Relaxed structures: P3121 BaZnO2(01-12) on F-43m LiAlSi(110)

1 cell of BaZnO2(01-12) on 3 of LiAlSi(110), with [2-1-10] along [001]; the film is strained by +3.0% and +0.8% in the plane and −1.6% along its normal. The learned potential PET-MAD placed the film on the substrate, for up to three pairs of terminations. DFT then relaxed up to 6 Å on each side of the interface, with the rest of the substrate held and the rest of the film rigid, and the same atoms of each slab alone.

The interface (33 Al, 21 Ba, 33 Li, 42 O, 33 Si and 21 Zn atoms), relaxed in r2SCAN+rVV10:
183
Lattice="0 5.9088 0 -12.5344 0 0 0 0 56" pbc="T T F"
Li -12.532 0.161 7.447
Li -8.354 0.161 7.447
Li -4.176 0.161 7.447
Si -10.444 4.47 7.698
Si -6.266 4.47 7.698
Si -2.087 4.47 7.698
Al -12.533 3.345 8.235
Al -8.355 3.345 8.235
Al -4.177 3.345 8.235
Si -12.531 1.431 9.834
Si -8.353 1.431 9.834
Si -4.175 1.431 9.834
Al -10.441 5.857 9.803
Al -6.263 5.857 9.803
Al -2.085 5.857 9.803
Li -10.444 2.922 9.9
Li -6.266 2.922 9.9
Li -2.088 2.922 9.9
Li -12.533 0.005 11.937
Li -8.355 0.005 11.937
Li -4.177 0.005 11.937
Al -12.532 2.965 11.926
Al -8.354 2.965 11.926
Al -4.176 2.965 11.926
Si -10.443 4.444 11.951
Si -6.265 4.444 11.951
Si -2.087 4.444 11.951
Al -10.445 0 14.012
Al -6.267 0 14.012
Al -2.089 0 14.012
Si -8.356 1.477 14.012
Si -4.178 1.477 14.012
Si 0 1.477 14.012
Li -10.445 2.954 14.012
Li -6.267 2.954 14.012
Li -2.089 2.954 14.012
Li -8.356 0 16.101
Li -4.178 0 16.101
Li 0 0 16.101
Al -8.356 2.954 16.101
Al -4.178 2.954 16.101
Al 0 2.954 16.101
Si -10.445 4.432 16.101
Si -6.267 4.432 16.101
Si -2.089 4.432 16.101
Al -10.445 0 18.19
Al -6.267 0 18.19
Al -2.089 0 18.19
Si -8.356 1.477 18.19
Si -4.178 1.477 18.19
Si 0 1.477 18.19
Li -10.445 2.954 18.19
Li -6.267 2.954 18.19
Li -2.089 2.954 18.19
Li -8.356 0 20.279
Li -4.178 0 20.279
Li 0 0 20.279
Al -8.356 2.954 20.279
Al -4.178 2.954 20.279
Al 0 2.954 20.279
Si -10.445 4.432 20.279
Si -6.267 4.432 20.279
Si -2.089 4.432 20.279
Al -10.445 0 22.368
Al -6.267 0 22.368
Al -2.089 0 22.368
Si -8.356 1.477 22.368
Si -4.178 1.477 22.368
Si 0 1.477 22.368
Li -10.445 2.954 22.368
Li -6.267 2.954 22.368
Li -2.089 2.954 22.368
Al -8.358 2.967 24.436
Si -10.458 4.439 24.417
Si -2.086 4.426 24.445
Li -8.369 5.907 24.443
Li -4.169 5.886 24.447
Li -0.001 0.036 24.474
Al -4.184 2.945 24.478
Al -0.004 2.949 24.474
Si -6.268 4.419 24.499
Al -10.466 0.004 26.484
Si -8.389 1.503 26.494
Li -2.109 2.95 26.517
Li -10.487 3.049 26.533
Al -1.997 5.869 26.539
Al -6.311 0.011 26.565
Si -4.173 1.408 26.576
Si -0.005 1.517 26.61
Li -6.304 2.937 26.632
Li -4.016 5.845 28.536
Li -8.345 0.233 28.593
Al -4.185 2.931 28.614
Al -8.537 3.025 28.594
Si -2.091 4.385 28.65
Si -10.454 4.598 28.608
Al -12.46 3.085 28.681
Si -6.328 4.313 28.827
Li -10.671 1.225 28.952
O -2.541 5.53 29.816
O -9.026 1.832 29.853
O -12.036 2.023 30.059
Zn -2.827 2.243 30.602
Zn -6.427 3.021 30.878
Zn -10.482 2.587 31.127
Ba -0.237 5.723 31.088
Ba -4.629 5.743 31.435
Ba -8.529 5.731 31.478
O -6.469 1.5 31.917
O -10.6 4.112 32.25
O -2.196 1.631 32.285
O -6.61 4.305 32.639
O -10.453 1.236 32.802
Zn -10.924 5.464 33.669
Ba -0.052 2.683 33.827
Zn -2.234 0.292 33.873
Ba -4.524 2.628 33.851
Ba -8.464 2.742 33.866
O -3.987 5.322 33.89
O -0.436 5.424 33.894
Zn -6.078 5.395 34.15
O -6.549 1.163 34.911
O -10.188 4.556 35.183
O -2.463 1.58 35.375
O -6.17 4.192 35.736
Zn -6.615 2.448 36.412
O -12.187 2.401 36.543
Zn -10.407 3.188 36.649
Ba -0.016 5.63 36.635
Ba -4.154 5.723 36.641
Ba -8.275 5.615 36.662
O -8.636 2.373 36.773
Zn -1.688 2.463 36.88
O -2.172 4.199 37.543
O -5.814 1.534 37.89
O -10.631 4.534 38.127
O -1.804 1.238 38.488
Zn -2.249 5.403 39.164
O -7.822 5.356 39.296
Zn -6.042 0.234 39.402
Ba -8.185 2.676 39.388
Ba -3.909 2.661 39.415
Ba -12.323 2.768 39.393
O -4.27 5.328 39.525
Zn -9.857 5.418 39.632
O -10.34 1.245 40.295
O -1.448 4.489 40.643
O -6.265 1.58 40.88
O -9.972 4.192 41.241
Zn -10.418 2.448 41.917
O -3.456 2.401 42.048
Ba -3.819 5.63 42.14
Ba -7.957 5.723 42.146
Zn -1.676 3.188 42.154
Ba -12.078 5.615 42.167
O -12.439 2.373 42.278
Zn -5.491 2.463 42.385
O -5.974 4.199 43.048
O -9.617 1.534 43.395
O -1.87 4.523 43.605
O -5.603 1.245 43.971
Ba -7.729 2.686 44.726
Zn -6.045 5.428 44.685
O -11.633 5.343 44.82
Zn -9.877 0.21 44.92
Ba -12.055 2.631 44.931
Ba -3.526 2.828 44.866
O -8.089 5.345 44.945
Zn -1.12 5.419 45.127
O -1.671 1.262 45.603
O -5.363 4.68 46.313
O -10.009 1.433 46.532
O -1.275 4.134 46.693
Zn -5.542 2.964 47.32
O -7.324 2.464 47.353
O -3.827 2.351 47.521
Zn -1.728 2.446 47.465
Ba -7.695 5.715 47.512
Zn -9.317 2.813 47.55
Ba -11.808 5.683 47.778
Ba -3.176 5.697 47.791
O -9.661 4.425 48.248
O -1.204 1.078 48.575

The strained slab of P3121 BaZnO2(01-12) alone (21 Ba, 42 O and 21 Zn atoms), relaxed in r2SCAN+rVV10:
84
Lattice="0 5.9088 0 -12.5344 0 0 0 0 32" pbc="T T F"
O -10.906 1.079 6.819
O -2.46 4.423 7.147
Ba -8.935 5.695 7.62
Ba -0.301 5.675 7.641
Zn -2.795 2.801 7.835
O -8.29 2.343 7.881
Zn -10.399 2.452 7.937
Ba -4.422 5.705 7.895
O -4.782 2.455 8.045
Zn -6.57 2.948 8.068
O -10.84 4.148 8.7
O -2.1 1.422 8.864
O -6.746 4.66 9.075
O -10.463 1.269 9.79
Zn -10.992 5.421 10.277
Zn -2.239 0.214 10.487
Ba -0.068 2.641 10.491
Ba -8.584 2.819 10.536
O -4.028 5.347 10.462
O -0.484 5.334 10.599
Ba -4.393 2.689 10.671
Zn -6.084 5.424 10.709
O -6.522 1.245 11.412
O -10.238 4.505 11.784
O -2.482 1.575 11.98
O -6.189 4.188 12.341
Zn -6.634 2.444 13.017
O -12.206 2.397 13.149
Ba -0.035 5.626 13.24
Ba -4.173 5.718 13.246
Zn -10.426 3.183 13.255
Ba -8.294 5.611 13.267
O -8.655 2.369 13.378
Zn -1.707 2.459 13.485
O -2.191 4.195 14.148
O -5.833 1.53 14.495
O -10.65 4.53 14.733
O -1.823 1.233 15.093
Zn -2.268 5.398 15.769
O -7.84 5.351 15.901
Zn -6.06 0.229 16.007
Ba -8.204 2.671 15.993
Ba -3.928 2.656 16.02
Ba -12.341 2.764 15.998
O -4.289 5.323 16.13
Zn -9.875 5.413 16.237
O -10.359 1.24 16.9
O -1.467 4.484 17.248
O -6.284 1.575 17.485
O -9.991 4.188 17.846
Zn -10.437 2.444 18.522
O -3.474 2.397 18.654
Ba -3.838 5.626 18.745
Zn -1.695 3.183 18.759
Ba -12.097 5.611 18.772
Ba -7.975 5.718 18.751
O -12.458 2.369 18.883
Zn -5.51 2.459 18.99
O -5.993 4.195 19.653
O -9.635 1.53 20
O -1.889 4.519 20.21
O -5.622 1.241 20.576
Ba -7.748 2.682 21.331
Zn -6.064 5.423 21.29
O -11.652 5.338 21.426
Zn -9.895 0.205 21.525
Ba -12.073 2.627 21.537
Ba -3.545 2.823 21.471
O -8.108 5.34 21.55
Zn -1.139 5.415 21.732
O -1.69 1.257 22.208
O -5.382 4.676 22.918
O -10.027 1.428 23.137
O -1.294 4.13 23.298
Zn -5.561 2.96 23.925
O -7.343 2.459 23.958
O -3.846 2.346 24.127
Zn -1.747 2.442 24.07
Ba -7.713 5.71 24.117
Zn -9.335 2.809 24.156
Ba -11.827 5.679 24.383
Ba -3.195 5.692 24.396
O -9.68 4.421 24.854
O -1.223 1.073 25.18
